Relaxed point defects in Zr6Nb2C7 (P4332)

Each is one defect in a periodic cell, named by the atoms that it adds and removes. Nearby atoms may have rearranged, and its site needn't be the most stable one. Unless it was free, the lattice is the bulk crystal's, which may come from another functional.

One interstitial H atom (C28HNb8Zr24), relaxed in r2SCAN with the lattice free:
61
Lattice="9.3012 -0.0011 -0.0011 -0.0011 9.3012 0.0011 -0.0011 0.0011 9.3012" pbc="T T T"
Zr 1.254 3.507 1.14
C 1.178 5.834 1.149
Zr 1.182 8.159 1.055
C 5.796 1.148 1.211
Zr 8.12 1.074 1.214
C 1.145 1.178 1.183
C 3.471 3.525 1.194
Zr 5.69 3.471 1.175
C 5.778 5.849 1.177
Nb 3.449 5.854 1.199
Zr 8.158 5.941 1.177
C 3.499 8.126 1.179
Nb 5.773 8.181 1.15
C 8.105 8.158 1.163
Zr 3.471 1.146 1.285
Zr 5.796 5.796 3.394
C 3.485 1.198 3.503
Nb 5.818 1.211 3.48
C 8.092 1.182 3.535
Zr 1.107 1.307 3.504
C 1.158 3.509 3.517
Nb 3.498 3.53 3.526
C 5.763 3.476 3.503
Zr 1.145 5.71 3.466
C 3.469 5.804 3.471
C 8.126 5.838 3.503
Zr 3.593 8.121 3.503
H 1.144 8.159 3.504
C 5.795 8.172 3.49
Zr 7.997 8.159 3.541
Zr 8.083 3.509 3.611
Zr 3.433 1.184 5.72
C 1.112 1.213 5.828
C 5.813 1.184 5.811
Nb 8.141 1.162 5.807
Zr 5.759 3.403 5.831
C 3.436 3.509 5.794
C 8.137 3.491 5.829
C 1.144 5.819 5.844
Zr 3.362 5.833 5.792
Zr 8.228 5.87 5.829
C 3.464 8.159 5.824
Nb 1.167 3.487 5.857
C 8.12 8.191 5.858
Zr 5.793 8.268 5.867
Zr 1.143 8.197 5.953
Zr 8.118 3.545 8.048
C 8.12 1.167 8.136
C 1.144 3.542 8.122
Zr 3.472 3.615 8.117
Nb 8.092 8.136 8.132
Zr 1.036 1.222 8.155
Zr 5.901 1.186 8.19
C 5.795 3.509 8.154
Nb 1.121 5.807 8.176
C 3.453 5.834 8.171
C 8.154 5.868 8.154
C 1.13 8.146 8.155
Zr 3.507 8.051 8.153
C 5.827 8.159 8.187
Zr 5.831 5.831 8.259
